Relaxed surfaces of Mn2Rh3Sb (P-3m1)

Miller indices refer to the conventional cell with roughly a = 4.4 Å, c = 10.8 Å. A slab's termination, or an adsorbate's site, needn't be the most stable one. Unless it was free, the lattice is the bulk crystal's, which may come from another functional.

A (0001) slab (8 Mn, 12 Rh and 4 Sb atoms, net moment 37.4 μB), relaxed in r2SCAN:
24
Lattice="4.3882 0 0 0 7.6005 0 0 0 25.1251" pbc="T T F"
Mn 0 0.019 7.346
Rh 2.194 1.204 8.334
Rh 0 5.151 8.344
Sb 0 2.579 8.9
Sb 2.194 6.296 8.959
Rh 2.194 3.768 9.867
Rh 0 0.02 9.961
Mn 2.194 1.265 10.917
Mn 0 5.071 10.902
Rh 0 2.528 11.613
Rh 2.194 6.343 11.64
Mn 2.194 3.798 12.517
Mn 0 0.003 12.608
Rh 2.194 1.272 13.512
Rh 0 5.058 13.485
Mn 0 2.536 14.209
Mn 2.194 6.33 14.223
Rh 2.194 3.781 15.164
Rh 0 0.033 15.258
Sb 2.194 1.221 16.225
Sb 0 5.104 16.166
Rh 0 2.597 16.791
Rh 2.194 6.249 16.781
Mn 2.194 3.782 17.779

A (0001) slab (4 Mn, 6 Rh and 2 Sb atoms, net moment 18.4 μB), relaxed in r2SCAN with the first 5 atoms held:
12
Lattice="4.3882 0 0 -2.1941 3.8003 0 0 0 24.2376" pbc="T T F"
Mn 2.194 1.267 10.862
Rh 0 2.534 11.667
Mn 0 0 12.563
Rh 2.194 1.267 13.458
Mn 0 2.534 14.263
Mn 0 0 7.243
Rh 2.194 1.267 8.254
Sb 0 2.534 8.905
Rh 0 0 9.923
Rh 0 0 15.202
Sb 2.194 1.267 16.183
Rh 0 2.534 16.733

A (11-20) slab (20 Mn, 30 Rh and 10 Sb atoms, net moment 95.4 μB), relaxed in r2SCAN:
60
Lattice="7.6005 0 0 0 10.7851 0 0 0 23.1164" pbc="T T F"
Sb 5.067 3.552 6.972
Sb 2.534 7.233 6.972
Mn 2.518 1.739 7.145
Mn 0 5.393 7.06
Mn 5.083 9.046 7.145
Mn 0 0 7.183
Rh 7.552 2.665 7.339
Rh 2.593 4.562 7.337
Rh 5.008 6.223 7.337
Rh 0.049 8.12 7.339
Rh 5.085 0.915 7.352
Rh 2.516 9.87 7.352
Sb 1.272 3.563 9.337
Sb 6.329 7.222 9.337
Mn 3.8 0 9.376
Rh 1.285 0.902 9.389
Mn 6.338 1.714 9.399
Rh 3.825 2.714 9.368
Rh 6.322 4.508 9.382
Mn 3.8 5.393 9.404
Rh 1.278 6.277 9.382
Rh 3.776 8.071 9.368
Mn 1.263 9.071 9.399
Rh 6.316 9.883 9.389
Mn 0 0 11.558
Rh 5.063 0.896 11.558
Mn 2.548 1.714 11.558
Rh 0.023 2.711 11.558
Sb 5.075 3.548 11.558
Rh 2.525 4.491 11.558
Mn 0 5.393 11.558
Rh 5.075 6.294 11.558
Sb 2.526 7.237 11.558
Rh 7.578 8.074 11.558
Mn 5.052 9.072 11.558
Rh 2.538 9.889 11.558
Mn 3.8 0 13.741
Rh 1.285 0.902 13.727
Mn 6.338 1.714 13.718
Rh 3.825 2.714 13.749
Rh 6.322 4.508 13.734
Mn 3.8 5.393 13.712
Rh 1.278 6.277 13.734
Rh 3.776 8.071 13.749
Mn 1.263 9.071 13.718
Rh 6.316 9.883 13.727
Sb 1.272 3.563 13.779
Sb 6.329 7.222 13.779
Rh 5.085 0.915 15.765
Rh 7.552 2.665 15.777
Rh 2.593 4.562 15.78
Rh 5.008 6.223 15.78
Rh 0.049 8.12 15.777
Rh 2.516 9.87 15.765
Mn 0 0 15.933
Mn 2.518 1.739 15.972
Mn 5.083 9.046 15.972
Sb 5.067 3.552 16.144
Mn 0 5.393 16.056
Sb 2.534 7.233 16.144

A (10-14) slab (20 Mn, 30 Rh and 10 Sb atoms, net moment 96.1 μB), relaxed in r2SCAN:
60
Lattice="4.3882 0 0 0 18.6385 0 0 0 23.295" pbc="T T F"
Sb 2.194 3.154 7.074
Mn 2.194 6.264 7.128
Sb 2.194 9.352 7.127
Mn 2.194 18.631 7.137
Mn 2.194 12.43 7.31
Mn 2.194 15.508 7.285
Rh 0 1.684 7.421
Rh 0 4.638 7.424
Rh 0 7.857 7.414
Rh 0 10.821 7.422
Rh 0 13.954 7.408
Rh 0 17.081 7.406
Sb 0 0.015 9.41
Rh 2.194 7.801 9.447
Mn 0 15.463 9.397
Rh 2.194 1.602 9.471
Mn 0 3.151 9.496
Rh 2.194 4.681 9.453
Sb 0 6.283 9.453
Mn 0 9.395 9.543
Rh 2.194 10.862 9.464
Mn 0 12.405 9.454
Rh 2.194 13.963 9.479
Rh 2.194 17.098 9.484
Mn 2.194 0.021 11.647
Rh 0 1.565 11.645
Rh 0 4.711 11.638
Rh 0 7.789 11.635
Mn 2.194 9.34 11.647
Mn 2.194 12.362 11.586
Sb 2.194 15.499 11.608
Rh 0 17.116 11.65
Sb 2.194 3.181 11.687
Mn 2.194 6.318 11.709
Rh 0 10.891 11.66
Rh 0 13.969 11.657
Rh 2.194 1.582 13.811
Rh 2.194 4.718 13.816
Mn 0 6.276 13.841
Rh 2.194 7.819 13.831
Mn 0 9.285 13.752
Rh 2.194 10.88 13.848
Sb 0 12.398 13.842
Rh 2.194 14 13.842
Mn 0 15.529 13.799
Rh 2.194 17.078 13.824
Sb 0 0.027 13.885
Mn 0 3.218 13.898
Rh 0 1.6 15.889
Rh 0 4.727 15.887
Rh 0 7.859 15.873
Rh 0 10.824 15.881
Rh 0 14.042 15.871
Rh 0 16.996 15.874
Mn 2.194 3.173 16.01
Mn 2.194 6.251 15.985
Mn 2.194 0.05 16.158
Sb 2.194 9.329 16.168
Mn 2.194 12.416 16.167
Sb 2.194 15.527 16.221

A (10-13) slab (32 Mn, 48 Rh and 16 Sb atoms, net moment 153.9 μB), relaxed in r2SCAN:
96
Lattice="4.3882 0 0 0 31.3878 0 0 0 24.7865" pbc="T T F"
Mn 0 31.295 7.312
Rh 0 13.953 7.588
Rh 2.194 29.777 7.599
Mn 2.194 12.547 7.739
Mn 0 28.279 7.697
Sb 2.194 9.504 7.928
Sb 0 25.209 7.943
Rh 0 11.001 8.021
Rh 2.194 26.687 8.037
Mn 2.194 6.468 8.369
Rh 0 8.077 8.426
Mn 0 22.166 8.391
Rh 2.194 23.76 8.45
Sb 2.194 3.382 8.737
Sb 0 19.117 8.744
Rh 0 4.891 8.87
Rh 2.194 20.615 8.905
Mn 2.194 0.303 9.226
Rh 0 1.904 9.186
Mn 0 15.985 9.196
Rh 2.194 17.698 9.258
Rh 2.194 14.457 9.551
Rh 0 30.154 9.615
Mn 0 12.891 9.811
Mn 2.194 28.592 9.818
Rh 2.194 11.334 10.039
Rh 0 27.06 10.036
Mn 0 9.902 10.316
Mn 2.194 25.61 10.325
Rh 2.194 8.315 10.442
Rh 0 24.016 10.457
Sb 0 6.804 10.667
Sb 2.194 22.508 10.703
Rh 2.194 5.227 10.879
Rh 0 20.931 10.922
Mn 0 3.706 11.123
Mn 2.194 19.417 11.159
Rh 2.194 2.211 11.294
Rh 0 17.909 11.299
Sb 2.194 16.297 11.433
Sb 0 0.613 11.474
Rh 0 14.793 11.698
Rh 2.194 30.495 11.742
Mn 2.194 13.179 11.864
Mn 0 28.869 11.91
Rh 0 11.713 12.174
Rh 2.194 27.416 12.188
Mn 2.194 10.165 12.395
Mn 0 25.874 12.391
Rh 0 8.623 12.599
Rh 2.194 24.326 12.613
Mn 2.194 7.17 12.876
Mn 0 22.859 12.922
Rh 0 5.544 13.044
Rh 2.194 21.246 13.089
Sb 2.194 4.038 13.312
Sb 0 19.742 13.353
Rh 0 2.44 13.493
Rh 2.194 18.13 13.487
Mn 0 16.622 13.627
Mn 2.194 0.945 13.663
Rh 2.194 15.107 13.864
Rh 0 30.812 13.907
Sb 0 13.531 14.083
Sb 2.194 29.235 14.119
Rh 2.194 12.023 14.33
Rh 0 27.724 14.344
Mn 0 10.429 14.462
Mn 2.194 26.137 14.471
Rh 0 24.705 14.748
Rh 2.194 8.979 14.751
Mn 0 7.447 14.968
Mn 2.194 23.148 14.975
Rh 2.194 5.884 15.171
Rh 0 21.582 15.236
Rh 0 18.341 15.528
Rh 2.194 2.747 15.601
Mn 0 4.348 15.561
Mn 2.194 20.053 15.591
Rh 0 15.423 15.881
Rh 2.194 31.148 15.916
Sb 0 1.269 16.049
Sb 2.194 16.922 16.042
Rh 0 12.279 16.337
Mn 2.194 13.872 16.396
Rh 2.194 27.962 16.361
Mn 0 29.571 16.418
Rh 0 9.352 16.749
Sb 2.194 10.83 16.844
Rh 2.194 25.038 16.765
Sb 0 26.534 16.858
Mn 0 23.491 17.047
Mn 2.194 7.76 17.089
Rh 0 6.261 17.188
Rh 2.194 22.086 17.199
Mn 2.194 4.744 17.475

A (10-12) slab (16 Mn, 24 Rh and 8 Sb atoms, net moment 75.7 μB), relaxed in r2SCAN:
48
Lattice="4.3882 0 0 0 13.1942 0 0 0 27.6888" pbc="T T F"
Mn 0 5.842 7.334
Rh 2.194 4.354 7.906
Sb 0 2.882 8.07
Rh 2.194 1.575 8.843
Rh 0 7.929 8.883
Mn 0 0.005 9.078
Mn 2.194 6.602 9.214
Rh 0 5.105 9.789
Rh 2.194 11.79 9.888
Sb 0 10.307 9.966
Mn 2.194 3.757 10.347
Rh 0 2.227 10.762
Rh 2.194 8.889 10.761
Mn 0 7.285 11.245
Sb 2.194 0.801 11.293
Rh 2.194 5.902 11.816
Rh 0 12.482 11.799
Mn 0 4.426 12.31
Mn 2.194 11.027 12.317
Rh 2.194 2.966 12.837
Rh 0 9.606 12.767
Sb 2.194 8.095 13.278
Mn 0 1.575 13.366
Rh 2.194 0.029 13.844
Rh 0 6.657 13.845
Mn 2.194 5.111 14.323
Sb 0 11.785 14.411
Rh 0 3.72 14.852
Rh 2.194 10.274 14.922
Mn 2.194 2.26 15.379
Mn 0 8.853 15.372
Rh 0 0.784 15.872
Rh 2.194 7.398 15.89
Sb 0 5.885 16.396
Mn 2.194 12.595 16.444
Rh 2.194 4.459 16.927
Rh 0 10.991 16.928
Mn 0 2.929 17.342
Sb 2.194 9.573 17.723
Rh 0 8.09 17.801
Rh 2.194 1.581 17.9
Mn 0 0.084 18.474
Mn 2.194 6.681 18.611
Rh 0 5.111 18.846
Rh 2.194 11.952 18.806
Sb 2.194 3.804 19.619
Rh 0 2.332 19.783
Mn 2.194 0.844 20.355

A (11-21) slab (20 Mn, 30 Rh and 10 Sb atoms, net moment 95.6 μB), relaxed in r2SCAN with the first 23 atoms held:
60
Lattice="7.6005 0 0 3.8003 11.006 0 0 0 24.9205" pbc="T T F"
Mn 5.067 8.028 10.424
Rh 10.134 8.816 10.584
Mn 7.601 9.694 10.763
Rh 5.067 10.571 10.941
Mn 6.334 0.354 11.102
Rh 3.8 1.331 11.3
Sb 1.267 2.165 11.47
Rh 6.334 3.102 11.661
Mn 3.8 3.972 11.838
Rh 8.867 4.842 12.015
Sb 6.334 5.779 12.205
Rh 3.8 6.614 12.375
Mn 8.867 7.59 12.574
Rh 6.334 8.379 12.734
Mn 3.8 9.256 12.913
Rh 8.867 10.134 13.091
Mn 6.334 10.922 13.252
Rh 7.601 0.893 13.45
Sb 5.067 1.728 13.62
Rh 2.534 2.665 13.811
Mn 7.601 3.535 13.988
Rh 5.067 4.404 14.165
Sb 2.534 5.342 14.355
Sb 1.275 3.097 7.139
Mn 3.812 4.872 7.514
Rh 6.435 4.097 7.623
Sb 6.372 6.713 7.727
Rh 8.873 5.671 7.901
Rh 3.861 7.478 8.238
Mn 8.908 8.421 8.224
Rh 6.34 9.203 8.59
Mn 3.824 10.132 8.585
Mn 2.537 0.795 8.848
Rh 8.89 10.96 8.943
Rh 7.651 1.773 9.168
Sb 5.066 2.544 9.16
Rh 2.579 3.513 9.534
Mn 7.63 4.403 9.75
Rh 5.083 5.258 9.905
Sb 2.551 6.21 10.059
Rh 7.588 7.038 10.24
Rh 7.567 6.169 14.515
Mn 5.052 7.154 14.677
Rh 10.099 7.959 14.839
Mn 7.573 8.83 15.034
Rh 5.037 9.72 15.176
Mn 10.094 10.566 15.367
Rh 3.736 0.473 15.557
Sb 1.274 1.363 15.933
Rh 6.334 2.306 15.854
Rh 8.808 4.004 16.158
Mn 3.791 3.091 16.284
Rh 3.818 5.81 16.514
Sb 6.312 4.858 16.707
Rh 6.277 7.5 16.843
Mn 8.854 6.71 16.871
Mn 3.79 8.364 17.146
Rh 8.868 9.313 17.163
Mn 6.281 10.034 17.455
Rh 11.296 10.873 17.509
